Computed properties of Zr2ZnO (Cmcm)

This crystal was derived from Ti2ZnO (Cmcm; itself a constructed crystal) by replacing Ti by Zr.

r2SCAN: meta-GGA DFT (our DFT code), gave the structure
HSE06: hybrid DFT (our DFT code), relaxed for itself
PBEsol: plane-wave DFT (our DFT code), relaxed for itself
SevenNet-l3i5: machine-learned potential, relaxed for itself

Computing times, on virtual CPUs of a shared Intel Xeon server
Method | k-points | One run
r2SCAN (our DFT code) | 13×9×13 | 2.4 min on 2 CPUs
r2SCAN (VASP) | 13×9×13 | not given
PBEsol (our DFT code) | 13×9×13 | 3.2 min on 1 CPU
r2SCAN (our DFT code, second run) | 13×9×13 | 3.5 min on 1 CPU
HSE06 (our DFT code) | 11×7×11 | 1.8 min on 12 CPUs
SevenNet-l3i5 | n/a | under 1 s on 1 CPU
One run is the wall time to compute the 8-atom cell from scratch, at fixed geometry with those k-points, plus any analysis of its bands, orbitals and charges, which differs between methods.

HSE06 tends to make a metal's bands too wide and its moments too large, so a GGA is often nearer to measurement. The density of states is a broadened average over interpolated bands, and can be 20% or more from the value at the Fermi level itself.

data_Zr2ZnO
_symmetry_space_group_name_H-M 'Cmcm'
_symmetry_Int_Tables_number 63
_cell_length_a 3.24
_cell_length_b 17.502
_cell_length_c 4.347
_cell_angle_alpha 90
_cell_angle_beta 90
_cell_angle_gamma 90
loop_
_atom_site_label
_atom_site_fract_x
_atom_site_fract_y
_atom_site_fract_z
O1 0 0.3007 0.25
Zr1 0 0.1014 0.75
Zr2 0 0.7037 0.25
Zn1 0 0.5399 0.25

Formation energy (eV/atom): r2SCAN gives −1.489, HSE06 gives −1.398, PBEsol gives −1.458
Volume per atom (Å³): r2SCAN gives 15.41, HSE06 gives 15.41, PBEsol gives 15.02, SevenNet-l3i5 gives 16.16
Bulk modulus (GPa): SevenNet-l3i5 gives 134
Density of states at E_F (states/eV per atom): r2SCAN gives 0.46, HSE06 gives 0.36, PBEsol gives 0.47

It has no band gap in r2SCAN, and the states at the Fermi level are mainly Zr d. It has none in HSE06 either.

At 0 K, SevenNet-l3i5 finds no imaginary vibration in a supercell of 64 atoms.